Relaxed structures from a DFT study of the I2 stacking fault on (0001) in a random wurtzite Ga0.75Sc0.25N alloy

They can include metastable forms and reference structures, such as a clean host or a free molecule. Learned potentials proposed many of the starting structures, and made any amorphous part.

The alloy (54 Ga, 72 N and 18 Sc atoms), relaxed in r2SCAN:
144
Lattice="9.822 -5.6707 0 0 11.3414 0 1.637 -0.9451 15.6916" pbc="T T T"
Sc 8.279 -4.699 0.188
Sc 3.249 3.725 0.242
Sc 4.86 6.614 0.175
Ga 3.246 -1.87 0.314
Ga 6.546 -1.819 0.302
Ga 9.824 -1.826 0.287
Ga 1.689 0.94 0.305
Ga 4.92 0.9 0.295
Ga 8.15 0.933 0.275
Ga 6.546 3.688 0.281
Ga 9.848 3.766 0.273
Ga 1.6 6.641 0.266
N 6.521 -1.785 2.249
N 8.09 0.925 2.228
N 6.454 3.698 2.24
N 9.931 3.851 2.212
N 1.728 6.557 2.218
N 8.262 -4.647 2.25
N 9.82 -1.85 2.267
N 4.887 0.924 2.261
N 1.682 0.968 2.269
N 3.266 3.723 2.326
N 4.826 6.524 2.26
N 3.293 9.435 2.29
Sc 9.845 1.897 2.82
Ga 9.875 -3.75 2.869
Ga 1.689 -0.91 2.889
Ga 4.896 -0.927 2.904
Ga 8.142 -0.92 2.871
Ga 6.495 1.847 2.895
Ga 3.309 1.862 2.914
Ga 1.671 4.717 2.866
Ga 4.878 4.671 2.91
Sc 8.186 4.728 2.861
Ga 3.277 7.537 2.901
Sc 6.499 7.575 2.876
N 9.842 -3.841 4.822
N 8.068 -0.924 4.831
N 1.706 4.773 4.811
N 4.898 -0.959 4.893
N 1.663 -0.918 4.867
N 3.403 1.816 4.866
N 6.556 1.88 4.874
N 9.83 2.02 4.905
N 4.95 4.689 4.894
N 3.269 7.568 4.886
N 8.198 4.723 4.965
N 6.422 7.477 4.994
Ga 9.846 -5.668 5.511
Ga 3.292 -0.015 5.521
Ga 6.5 0.011 5.529
Sc 9.792 0.03 5.482
Sc 1.709 2.817 5.512
Ga 4.95 2.815 5.514
Ga 8.164 2.838 5.526
Ga 3.311 5.656 5.459
Ga 1.663 8.556 5.498
Sc 8.146 -2.874 5.555
Ga 6.567 5.609 5.583
Ga 4.863 8.528 5.558
N 3.266 5.547 7.412
N 9.858 -5.544 7.48
N 9.736 -0.071 7.541
N 6.515 0.009 7.542
N 3.245 0.052 7.491
N 8.116 2.744 7.474
N 4.895 2.822 7.485
N 1.707 8.566 7.455
N 8.181 -2.848 7.641
N 4.889 -2.709 7.557
N 1.634 2.853 7.601
N 6.689 5.559 7.585
Sc 4.931 6.575 8.041
Ga 3.241 -1.796 8.146
Ga 8.173 0.921 8.137
Ga 4.859 0.967 8.117
Sc 9.796 3.821 8.126
Sc 1.639 6.596 8.146
Ga 8.248 -4.722 8.214
Ga 6.563 -1.866 8.165
Ga 9.819 -1.902 8.206
Ga 1.638 0.993 8.171
Ga 3.283 3.748 8.159
Ga 6.543 3.667 8.15
N 6.642 -1.921 10.124
N 3.119 -1.795 10.126
N 1.607 0.988 10.135
N 4.774 0.996 10.061
N 8.334 1.002 10.088
N 6.536 3.587 10.111
N 3.262 3.782 10.133
N 4.81 6.503 10.079
N 8.29 -4.709 10.207
N 9.877 -1.847 10.152
N 9.796 3.814 10.208
N 1.646 6.626 10.215
Sc 4.859 8.485 10.638
Ga 8.278 -2.804 10.733
Ga 3.213 0.071 10.736
Sc 6.563 0.086 10.654
Sc 6.531 5.58 10.723
Ga 9.896 -5.671 10.828
Ga 9.855 0.014 10.792
Ga 4.853 2.81 10.768
Ga 8.214 2.812 10.777
Ga 1.64 2.853 10.758
Ga 3.224 5.636 10.792
Ga 1.573 8.505 10.793
N 8.307 -2.752 12.674
N 3.311 0.122 12.679
N 6.556 0.14 12.714
N 8.181 2.839 12.735
N 1.647 2.871 12.722
N 3.216 5.657 12.746
N 1.538 8.421 12.742
N 4.901 8.423 12.693
N 9.984 -5.734 12.814
N 9.807 0.009 12.759
N 4.877 2.854 12.756
N 6.454 5.61 12.822
Sc 8.227 -4.706 13.292
Sc 6.567 -1.853 13.325
Sc 3.232 9.47 13.325
Ga 9.869 -1.855 13.37
Ga 1.736 1.02 13.367
Ga 4.921 0.976 13.353
Ga 8.191 0.968 13.378
Ga 6.539 3.723 13.355
Ga 9.81 3.713 13.39
Ga 3.245 3.805 13.365
Ga 1.597 6.588 13.391
Ga 4.827 6.594 13.36
N 9.823 -1.875 15.339
N 4.946 0.807 15.303
N 8.173 0.887 15.334
N 1.817 1.057 15.319
N 6.626 3.677 15.288
N 3.198 3.866 15.311
N 4.765 6.699 15.307
N 8.204 -4.611 15.369
N 3.262 -1.867 15.403
N 6.531 -1.906 15.409
N 11.419 0.94 15.38
N 9.818 3.653 15.359

The alloy (54 Ga, 72 N and 18 Sc atoms), relaxed in r2SCAN:
144
Lattice="9.822 -5.6707 0 0 11.3414 0 -1.637 -0.9451 15.6907" pbc="T T T"
Sc 8.301 -4.71 0.172
Sc 4.845 6.611 0.179
Ga 3.235 -1.881 0.314
Ga 6.551 -1.802 0.311
Ga 1.693 0.93 0.308
Ga 4.913 0.913 0.298
Ga 8.15 0.939 0.271
Sc 3.243 3.722 0.26
Ga 6.542 3.699 0.268
Ga 0.015 3.835 0.281
Ga 1.587 6.624 0.274
Ga 0.025 9.414 0.292
N 8.32 -4.657 2.227
N 8.083 0.94 2.219
N 6.443 3.738 2.216
N 1.699 6.52 2.227
N 0.109 9.472 2.241
N 3.277 -1.93 2.286
N 6.534 -1.746 2.264
N 1.695 0.94 2.271
N 4.875 0.956 2.268
N 3.253 3.727 2.349
N 0.022 3.801 2.252
N 4.807 6.539 2.265
Sc 6.54 -3.76 2.782
Ga 8.197 -0.914 2.85
Ga 1.683 -0.936 2.906
Ga 4.864 -0.912 2.868
Ga 0.093 1.909 2.882
Ga 3.283 1.872 2.941
Ga 6.493 1.901 2.869
Ga 1.661 4.692 2.918
Ga 4.862 4.69 2.911
Sc 8.194 4.728 2.852
Sc 0.014 7.521 2.882
Ga 3.235 7.508 2.909
N 4.79 -0.913 4.828
N 8.269 -0.904 4.796
N 0.138 1.837 4.843
N 6.556 2.03 4.842
N 6.546 -3.835 4.863
N 1.63 -0.95 4.895
N 3.291 1.881 4.904
N 1.666 4.698 4.893
N 4.922 4.725 4.892
N 8.204 4.754 4.949
N 3.133 7.477 4.897
N -0.002 7.564 4.983
Sc 6.523 0.038 5.439
Sc 4.845 -2.867 5.534
Sc 8.25 -2.856 5.514
Ga 0.022 0 5.524
Ga 3.232 0.016 5.544
Ga 1.681 2.823 5.517
Ga 4.901 2.85 5.5
Ga 8.2 2.88 5.533
Ga 0.035 5.645 5.493
Ga 3.294 5.616 5.53
Ga 6.554 5.675 5.531
Ga 1.598 8.534 5.558
N -0.007 5.53 7.435
N 6.461 -0.07 7.506
N -0.022 0.057 7.496
N 1.627 2.824 7.486
N 4.856 2.758 7.453
N 8.245 2.881 7.487
N 3.418 5.573 7.536
N 6.568 5.788 7.498
N 4.897 -2.845 7.627
N 8.183 -2.824 7.604
N 3.246 0.014 7.552
N 1.633 8.631 7.557
Sc 1.657 6.571 8.04
Ga 4.907 0.931 8.122
Ga 1.591 0.97 8.121
Ga 3.276 3.681 8.13
Sc 6.524 3.82 8.148
Ga -0.028 9.541 8.14
Ga 8.179 -4.685 8.171
Ga 3.294 -1.86 8.173
Ga 6.539 -1.902 8.19
Sc 8.182 0.91 8.152
Ga 0.01 3.735 8.168
Ga 4.965 6.627 8.21
N 8.152 -4.686 10.137
N 3.371 -1.919 10.132
N 6.599 -1.846 10.141
N 1.504 0.998 10.063
N 5.066 1.009 10.076
N 3.268 3.598 10.097
N -0.011 3.778 10.137
N 1.544 6.502 10.08
N -0.148 9.544 10.121
N 8.195 0.952 10.218
N 6.523 3.817 10.226
N 5.01 6.635 10.205
Sc 1.589 8.485 10.643
Ga 5.005 -2.804 10.738
Ga -0.059 0.069 10.732
Sc 3.295 0.09 10.651
Sc 3.26 5.583 10.739
Ga 8.185 -2.818 10.753
Ga 6.58 0.013 10.79
Ga 1.585 2.813 10.762
Ga 4.939 2.815 10.777
Ga 8.126 2.834 10.79
Ga -0.046 5.634 10.788
Ga 6.616 5.675 10.834
N 5.033 -2.754 12.682
N 8.194 -2.8 12.717
N 0.038 0.118 12.674
N 3.282 0.14 12.712
N 8.09 2.749 12.738
N 4.904 2.84 12.735
N 1.606 2.854 12.746
N -0.056 5.655 12.74
N 1.628 8.423 12.7
N 6.532 0.008 12.756
N 3.184 5.615 12.839
N 6.703 5.611 12.826
Sc 3.292 -1.849 13.332
Ga 1.646 0.978 13.349
Sc 4.952 6.641 13.322
Sc -0.043 9.469 13.331
Ga 8.289 -4.651 13.361
Ga 6.598 -1.854 13.371
Ga 8.147 0.916 13.385
Ga 4.915 0.968 13.377
Ga 3.262 3.722 13.357
Ga 6.54 3.708 13.387
Ga -0.025 3.802 13.357
Ga 1.547 6.593 13.365
N 6.556 -1.874 15.341
N 1.667 0.809 15.299
N 4.895 0.891 15.332
N -1.445 1.053 15.309
N 3.339 3.676 15.286
N -0.07 3.858 15.3
N 1.477 6.69 15.311
N 4.932 -4.611 15.412
N 3.251 -1.902 15.422
N 8.146 0.931 15.37
N 6.551 3.642 15.357
N -0.022 9.464 15.41

The alloy (54 Ga, 72 N and 18 Sc atoms), relaxed in r2SCAN:
144
Lattice="9.822 -5.6707 0 0 11.3414 0 0 1.8902 15.687" pbc="T T T"
Sc 8.289 -4.686 0.165
Sc 3.25 3.724 0.246
Sc 4.868 6.617 0.191
Ga 6.543 -1.809 0.309
Ga 1.683 0.943 0.323
Ga 4.9 0.898 0.309
Ga 8.14 0.929 0.287
Ga 6.542 3.692 0.281
Ga 0.012 3.845 0.285
Ga 1.614 6.625 0.271
Ga 0.026 9.435 0.281
Ga 3.238 9.465 0.312
N 8.068 0.92 2.245
N 6.453 3.708 2.234
N 1.762 6.522 2.226
N 8.302 6.732 2.219
N 0.106 9.51 2.221
N 6.517 -1.756 2.256
N 4.842 0.915 2.279
N 1.669 0.964 2.295
N 3.276 3.714 2.326
N 0.024 3.828 2.257
N 4.868 6.532 2.278
N 3.274 9.414 2.281
Sc 8.192 4.769 2.818
Sc 0.04 7.532 2.776
Ga 4.855 -0.947 2.906
Ga 8.175 -0.934 2.869
Ga 6.453 1.857 2.872
Ga 0.063 1.951 2.898
Ga 1.694 4.69 2.901
Ga 4.876 4.673 2.915
Ga 3.299 7.52 2.904
Sc 6.552 7.606 2.861
Ga 1.681 10.418 2.898
Ga 3.275 1.873 2.951
N 8.186 -1.021 4.819
N 6.419 1.906 4.833
N 0.06 7.586 4.84
N 4.772 -1.035 4.898
N 0.034 1.924 4.874
N 3.263 1.87 4.923
N 1.757 4.664 4.86
N 4.924 4.714 4.893
N 8.193 4.855 4.907
N 3.302 7.53 4.884
N 1.635 10.402 4.881
N 6.562 7.56 4.968
Ga 8.208 -2.841 5.517
Ga 3.231 0.01 5.545
Sc 6.487 -0.049 5.519
Ga 1.659 2.829 5.525
Ga 4.864 2.848 5.545
Sc 8.145 2.862 5.484
Sc 0.052 5.636 5.528
Ga 3.311 5.654 5.509
Ga 6.529 5.68 5.531
Ga 1.667 8.49 5.464
Ga 0.029 11.391 5.493
Ga 4.925 8.448 5.555
N 1.63 8.384 7.416
N 8.224 -2.713 7.485
N 3.264 0.115 7.545
N 8.093 2.767 7.544
N 1.612 2.889 7.494
N 6.482 5.587 7.48
N 3.258 5.662 7.482
N 0.076 11.399 7.451
N 6.541 -0.015 7.614
N 9.817 0.012 7.614
N 4.879 2.846 7.554
N 5.049 8.409 7.561
Sc 3.292 9.408 8.047
Ga 1.613 1.034 8.137
Ga 3.225 3.808 8.119
Ga 6.536 3.763 8.142
Ga 4.906 6.513 8.141
Sc 8.167 6.654 8.131
Sc -0.001 9.429 8.145
Ga 6.612 -1.884 8.204
Ga 8.175 0.933 8.2
Ga 4.93 0.967 8.16
Ga 0.002 3.823 8.179
Ga 1.644 6.584 8.159
N 9.793 -1.849 10.14
N 5.006 0.911 10.12
N 1.487 1.038 10.12
N 8.236 0.99 10.148
N 3.139 3.836 10.061
N 6.696 3.84 10.094
N 4.901 6.429 10.105
N 1.625 6.62 10.133
N 3.174 9.34 10.085
N 6.654 -1.872 10.2
N 8.162 6.649 10.214
N 0.008 9.462 10.215
Sc 3.225 -0.021 10.643
Ga 6.641 0.031 10.733
Ga 1.58 2.904 10.733
Sc 4.926 2.92 10.652
Sc 4.896 8.418 10.724
Ga 8.258 -2.835 10.829
Ga 8.218 2.85 10.794
Ga 3.218 5.65 10.765
Ga 0.001 5.69 10.753
Ga 6.576 5.65 10.778
Ga 9.762 5.669 10.795
Ga 1.586 8.473 10.793
N 3.264 -0.082 12.698
N 6.669 0.086 12.673
N 1.675 2.955 12.674
N 4.917 2.975 12.713
N 9.725 5.583 12.746
N 0.009 5.708 12.716
N 6.542 5.674 12.738
N 1.578 8.494 12.746
N 8.345 -2.897 12.82
N 8.17 2.846 12.763
N 3.241 5.689 12.751
N 4.818 8.447 12.819
Sc 6.586 -1.866 13.292
Sc 1.595 0.966 13.329
Sc 4.93 0.985 13.328
Ga 8.233 0.981 13.371
Ga 3.282 3.811 13.352
Ga 6.55 3.802 13.381
Ga 9.783 3.751 13.399
Ga 0.104 3.858 13.359
Ga 8.173 6.547 13.391
Ga 1.61 6.639 13.357
Ga 4.901 6.561 13.354
Ga 3.191 9.428 13.36
N 8.188 0.96 15.341
N 3.3 3.642 15.303
N 6.525 3.72 15.342
N 0.19 3.898 15.307
N 4.988 6.519 15.286
N 1.566 6.697 15.299
N 3.131 9.528 15.306
N 6.566 -1.765 15.367
N 4.887 0.931 15.411
N 1.62 0.971 15.407
N 9.785 3.767 15.397
N 8.182 6.489 15.363

The alloy (54 Ga, 72 N and 18 Sc atoms), relaxed in r2SCAN:
144
Lattice="9.822 -5.6707 0 0 11.3414 0 -1.637 0.9451 15.6949" pbc="T T T"
Sc 8.294 -4.71 0.171
Sc 3.245 3.721 0.243
Sc 4.859 6.613 0.166
Ga 6.551 -1.815 0.331
Ga 1.689 0.937 0.306
Ga 4.907 0.914 0.296
Ga 8.153 0.941 0.302
Ga 6.545 3.695 0.281
Ga 0.013 3.836 0.298
Ga 1.6 6.632 0.27
Ga 0.027 9.426 0.28
Ga 3.238 9.469 0.316
N 8.298 -4.667 2.22
N 6.439 3.724 2.231
N 1.746 6.542 2.218
N 0.118 9.496 2.223
N 6.522 -1.771 2.287
N 8.087 0.945 2.275
N 1.682 0.952 2.268
N 4.848 0.954 2.254
N 3.26 3.723 2.32
N 0.022 3.803 2.287
N 4.832 6.536 2.251
N 3.288 9.432 2.28
Sc 0.063 7.546 2.848
Sc 6.543 7.557 2.83
Ga 1.69 -0.922 2.896
Ga 4.869 -0.894 2.879
Ga 8.173 -0.925 2.862
Ga 0.065 1.883 2.883
Ga 3.267 1.881 2.941
Ga 6.447 1.878 2.88
Ga 1.694 4.717 2.89
Ga 4.855 4.69 2.905
Sc 8.191 4.715 2.85
Ga 3.287 7.541 2.898
N 8.18 -0.965 4.8
N 4.809 -0.859 4.831
N 0.021 1.75 4.836
N 6.412 1.947 4.831
N 1.751 4.779 4.835
N 1.654 -0.937 4.873
N 3.23 1.902 4.905
N 4.888 4.734 4.879
N 8.172 4.685 4.938
N 6.537 7.431 4.92
N 0.114 7.626 4.929
N 3.295 7.593 4.876
Ga 3.277 -1.862 5.485
Sc 6.49 -1.911 5.498
Ga 1.647 0.911 5.529
Ga 4.853 0.98 5.508
Sc 8.166 0.976 5.454
Sc 0.048 3.743 5.453
Ga 3.294 3.778 5.507
Ga 6.495 3.792 5.48
Ga 1.696 6.607 5.504
Ga 4.869 6.598 5.521
Ga 8.203 6.569 5.512
Ga 0.026 9.503 5.514
N 6.461 3.769 7.428
N 8.257 -4.642 7.475
N 3.379 -1.828 7.465
N 8.193 0.848 7.532
N 1.671 0.952 7.518
N 4.938 0.952 7.485
N 3.267 3.731 7.484
N -0.01 3.757 7.546
N 1.619 6.46 7.463
N 4.771 6.673 7.506
N 0.007 9.577 7.474
N 6.549 -1.895 7.596
Sc 1.661 8.464 8.039
Ga 3.329 0.013 8.104
Ga 0.001 0.076 8.135
Ga 1.618 2.836 8.125
Ga 4.915 2.826 8.098
Sc 8.168 2.838 8.145
Ga 3.235 5.589 8.129
Sc 6.519 5.723 8.119
Ga 4.919 -2.809 8.185
Ga 8.193 -2.808 8.17
Ga 6.551 -0.011 8.162
Ga -0.006 5.608 8.157
N 8.157 -2.798 10.141
N 3.374 -0.042 10.077
N 6.59 0.045 10.123
N -0.123 0.076 10.13
N 1.536 2.868 10.076
N 5.053 2.884 10.066
N 3.26 5.503 10.103
N -0.018 5.661 10.137
N 1.555 8.391 10.094
N 4.983 -2.819 10.199
N 8.189 2.85 10.22
N 6.529 5.702 10.211
Ga 4.999 -0.915 10.732
Ga -0.051 1.954 10.731
Sc 3.308 1.954 10.686
Sc 1.608 10.367 10.68
Ga 6.608 -3.776 10.82
Ga 8.177 -0.927 10.757
Ga 6.579 1.904 10.791
Ga 1.583 4.696 10.761
Ga 4.937 4.701 10.762
Ga 8.131 4.728 10.797
Ga -0.05 7.523 10.784
Sc 3.252 7.468 10.789
N 5.034 -0.855 12.678
N 8.187 -0.906 12.723
N 0.036 2.011 12.675
N 3.287 2.019 12.739
N 8.092 4.64 12.746
N 4.905 4.723 12.728
N -0.056 7.548 12.744
N 1.641 10.318 12.725
N 6.703 -3.843 12.815
N 6.533 1.897 12.761
N 1.604 4.744 12.752
N 3.188 7.504 12.878
Sc 4.961 -2.804 13.317
Sc -0.041 0.023 13.333
Ga 8.285 -2.759 13.361
Sc 3.304 0.036 13.367
Ga 6.596 0.04 13.387
Ga 8.146 2.806 13.394
Ga 1.644 2.866 13.35
Ga 4.923 2.859 13.39
Ga 3.266 5.602 13.365
Ga 6.536 5.599 13.384
Ga -0.029 5.693 13.362
Ga 1.546 8.483 13.378
N 1.664 2.697 15.297
N -1.451 2.949 15.314
N 3.349 5.562 15.292
N -0.076 5.753 15.309
N 1.485 8.588 15.317
N 4.939 -2.714 15.396
N -0.018 0.021 15.408
N 3.261 -0.013 15.443
N 6.554 0.02 15.367
N 4.902 2.778 15.35
N 8.146 2.823 15.386
N 6.547 5.532 15.355

The alloy (54 Ga, 72 N and 18 Sc atoms), relaxed in r2SCAN:
144
Lattice="9.822 -5.6707 0 0 11.3414 0 0 -1.8902 15.6845" pbc="T T T"
Sc 8.299 -4.722 0.172
Sc 4.857 6.608 0.17
Ga 3.238 -1.874 0.315
Ga 6.55 -1.811 0.339
Ga 1.687 0.934 0.309
Ga 4.906 0.912 0.3
Ga 8.147 0.942 0.314
Sc 3.243 3.721 0.26
Ga 6.546 3.696 0.286
Ga 0.016 3.835 0.313
Ga 1.606 6.629 0.277
Ga 0.022 9.429 0.283
N 8.303 -4.688 2.215
N 6.442 3.728 2.236
N 1.76 6.543 2.226
N 0.108 9.506 2.222
N 3.288 -1.912 2.278
N 6.52 -1.762 2.297
N 1.677 0.946 2.268
N 4.844 0.951 2.258
N 8.074 0.952 2.292
N 3.255 3.726 2.34
N 0.025 3.801 2.309
N 4.838 6.528 2.251
Sc 6.555 -3.786 2.799
Sc 0.065 7.55 2.82
Ga 1.689 -0.93 2.896
Ga 4.861 -0.897 2.893
Ga 8.173 -0.92 2.871
Ga 0.057 1.868 2.887
Ga 3.259 1.874 2.935
Ga 6.428 1.89 2.892
Ga 1.696 4.729 2.919
Ga 4.858 4.688 2.914
Sc 8.188 4.709 2.889
Ga 3.304 7.543 2.903
N 4.797 -0.871 4.849
N 8.188 -0.948 4.808
N -0.001 1.721 4.837
N 6.368 1.968 4.848
N 6.584 -3.911 4.878
N 1.656 -0.952 4.868
N 3.211 1.885 4.887
N 4.883 4.732 4.89
N 1.751 4.814 4.878
N 0.113 7.636 4.886
N 3.343 7.596 4.878
N 8.167 4.648 4.989
Sc 8.143 1.015 5.405
Sc 0.05 3.72 5.428
Ga 8.191 -4.807 5.54
Ga 3.262 -1.878 5.515
Sc 6.504 -1.913 5.47
Ga 1.631 0.896 5.512
Ga 4.828 0.966 5.515
Ga 3.285 3.75 5.492
Ga 6.468 3.802 5.545
Ga 4.945 6.602 5.5
Ga 1.706 6.689 5.496
Ga 0.049 9.479 5.533
N 8.201 -4.733 7.521
N 3.311 -1.881 7.51
N 1.631 0.917 7.48
N 4.898 0.903 7.489
N 8.104 0.965 7.47
N 3.245 3.626 7.454
N 0.017 3.678 7.513
N 6.399 3.847 7.52
N 1.649 6.734 7.459
N 5.013 6.683 7.482
N 0.084 9.538 7.487
N 6.583 -1.874 7.565
Sc 3.3 5.625 8.039
Ga 4.962 -2.819 8.13
Ga 0.016 0.033 8.142
Ga 3.248 0.002 8.105
Ga 6.551 0.007 8.127
Sc 9.808 -0.002 8.136
Ga 1.632 2.762 8.138
Ga 4.864 2.762 8.13
Sc 8.159 2.913 8.144
Ga 1.646 8.576 8.13
Ga 8.201 -2.853 8.153
Ga 6.569 5.713 8.162
N 9.796 -5.625 10.117
N 4.999 -2.88 10.103
N 8.234 -2.799 10.117
N 3.161 0.039 10.057
N 6.681 0.056 10.09
N 4.895 2.674 10.104
N 1.618 2.818 10.121
N 3.193 5.548 10.094
N 1.512 8.578 10.126
N 8.165 2.873 10.228
N 0.004 5.679 10.214
N 6.635 5.699 10.177
Ga 6.64 -3.747 10.731
Ga 1.582 -0.881 10.718
Sc 4.932 -0.878 10.685
Sc 3.237 7.523 10.684
Ga 9.817 -3.763 10.755
Ga 8.214 -0.935 10.786
Ga 3.219 1.863 10.754
Ga 6.571 1.872 10.77
Ga 9.766 1.887 10.793
Sc 4.902 4.641 10.781
Ga 1.586 4.679 10.777
Ga 8.249 4.741 10.816
N 6.674 -3.693 12.678
N 1.671 -0.823 12.665
N 4.92 -0.813 12.737
N 9.728 1.799 12.742
N 0.004 1.929 12.72
N 3.24 1.909 12.746
N 6.538 1.89 12.731
N 1.58 4.708 12.738
N 3.273 7.48 12.726
N 8.17 -0.941 12.759
N 8.341 4.668 12.812
N 4.831 4.672 12.872
Ga 3.277 0.033 13.348
Sc 6.601 5.704 13.325
Sc 1.592 8.53 13.325
Sc 4.939 -2.799 13.355
Ga 8.235 -2.797 13.388
Ga 6.558 0.023 13.386
Ga 9.783 -0.033 13.392
Ga 0.101 0.078 13.359
Ga 4.9 2.768 13.361
Ga 8.172 2.763 13.373
Ga 1.609 2.856 13.361
Ga 3.183 5.645 13.371
N 3.299 -0.137 15.295
N 6.536 -0.058 15.347
N 0.187 0.115 15.311
N 4.981 2.723 15.289
N 8.182 2.691 15.339
N 1.562 2.915 15.308
N 3.122 5.75 15.31
N 6.579 -5.551 15.406
N 4.899 -2.85 15.432
N 8.193 -2.815 15.37
N 9.783 -0.016 15.391
N 1.618 8.526 15.399

The alloy (54 Ga, 72 N and 18 Sc atoms), relaxed in r2SCAN:
144
Lattice="9.822 -5.6707 0 0 11.3414 0 1.637 0.9451 15.6927" pbc="T T T"
Sc 8.297 -4.713 0.172
Sc 3.244 3.721 0.242
Sc 4.858 6.61 0.167
Ga 6.553 -1.81 0.338
Ga 9.837 -1.835 0.302
Ga 1.686 0.94 0.313
Ga 4.909 0.914 0.295
Ga 8.151 0.942 0.299
Ga 6.548 3.692 0.277
Ga 9.845 3.756 0.279
Ga 1.604 6.631 0.27
Ga 3.239 9.468 0.318
N 6.447 3.715 2.225
N 9.932 3.828 2.218
N 1.755 6.54 2.217
N 8.299 6.67 2.22
N 9.846 -1.867 2.292
N 6.527 -1.76 2.302
N 8.083 0.95 2.266
N 1.675 0.96 2.276
N 4.851 0.955 2.253
N 3.259 3.723 2.316
N 4.833 6.525 2.252
N 3.286 9.432 2.286
Sc 9.886 1.871 2.828
Sc 6.541 7.559 2.809
Ga 9.873 -3.784 2.9
Ga 4.864 -0.889 2.884
Ga 8.186 -0.909 2.865
Ga 3.27 1.883 2.935
Ga 6.45 1.876 2.89
Ga 1.697 4.719 2.895
Ga 4.864 4.672 2.897
Sc 8.187 4.715 2.859
Ga 3.294 7.537 2.907
Ga 1.678 10.421 2.887
N 4.801 -0.855 4.84
N 8.219 -0.917 4.804
N 6.418 1.937 4.849
N 1.758 4.786 4.84
N 9.808 -3.91 4.864
N 3.237 1.907 4.892
N 9.956 1.948 4.895
N 4.909 4.692 4.865
N 8.159 4.687 4.949
N 6.527 7.455 4.896
N 3.32 7.589 4.89
N 1.624 10.415 4.859
Sc 6.527 -1.875 5.447
Sc 9.881 -1.913 5.477
Ga 1.647 0.932 5.501
Ga 4.849 0.978 5.526
Sc 8.19 1.018 5.483
Ga 3.297 3.779 5.502
Ga 6.511 3.775 5.522
Ga 9.834 3.806 5.496
Ga 4.903 6.543 5.491
Ga 1.714 6.621 5.508
Ga 8.146 6.571 5.534
Ga 3.244 9.496 5.47
N 9.746 3.779 7.445
N 3.262 9.558 7.436
N 6.635 -1.831 7.547
N 1.698 1.019 7.461
N 4.935 0.95 7.517
N 3.265 3.746 7.475
N 6.534 3.728 7.496
N 1.659 6.493 7.47
N 4.878 6.451 7.456
N 8.058 6.678 7.519
N 9.824 -1.902 7.58
N 8.214 0.955 7.576
Ga 3.267 0.06 8.116
Ga 4.881 2.834 8.109
Ga 8.191 2.843 8.127
Ga 1.65 2.855 8.149
Ga 3.265 5.587 8.129
Ga 6.507 5.595 8.123
Sc 9.795 5.723 8.141
Sc 4.912 8.449 8.061
Sc 1.616 8.481 8.115
Ga 8.198 -2.806 8.202
Ga 6.593 0.02 8.152
Ga 9.838 -0.019 8.158
N 6.639 -0.03 10.126
N 9.877 0.043 10.12
N 3.147 0.067 10.113
N 1.617 2.871 10.122
N 4.797 2.875 10.06
N 8.327 2.9 10.085
N 6.532 5.512 10.101
N 3.248 5.653 10.115
N 4.82 8.387 10.11
N 8.269 -2.814 10.215
N 9.805 5.707 10.227
N 1.639 8.512 10.198
Sc 4.875 -0.977 10.689
Ga 8.279 -0.907 10.739
Ga 3.224 1.946 10.721
Sc 6.574 1.971 10.69
Ga 9.891 -3.771 10.824
Ga 9.853 1.904 10.788
Ga 1.632 4.737 10.756
Ga 4.853 4.7 10.751
Ga 8.21 4.714 10.771
Ga 3.216 7.514 10.779
Sc 6.53 7.476 10.792
Ga 1.584 10.389 10.789
N 4.908 -1.023 12.732
N 8.312 -0.854 12.684
N 3.311 2.007 12.668
N 6.559 2.026 12.741
N 4.877 4.745 12.746
N 8.178 4.728 12.732
N 1.642 4.761 12.721
N 3.215 7.544 12.739
N 1.546 10.306 12.74
N 9.982 -3.84 12.819
N 9.808 1.897 12.758
N 6.465 7.507 12.881
Sc 8.239 -2.802 13.322
Sc 3.229 0.023 13.338
Ga 4.915 2.867 13.349
Sc 6.577 0.039 13.36
Ga 9.873 0.039 13.388
Ga 1.741 2.91 13.362
Ga 8.197 2.861 13.386
Ga 6.538 5.604 13.364
Ga 9.813 5.599 13.379
Ga 3.245 5.692 13.36
Ga 1.599 8.475 13.392
Ga 4.817 8.482 13.375
N 4.936 2.695 15.297
N 8.176 2.776 15.343
N 1.824 2.95 15.313
N 9.822 5.531 15.347
N 6.622 5.559 15.291
N 3.197 5.752 15.306
N 4.759 8.588 15.315
N 8.214 -2.713 15.406
N 3.256 0.023 15.413
N 6.537 -0.014 15.441
N 9.83 0.019 15.368
N 11.422 2.822 15.385
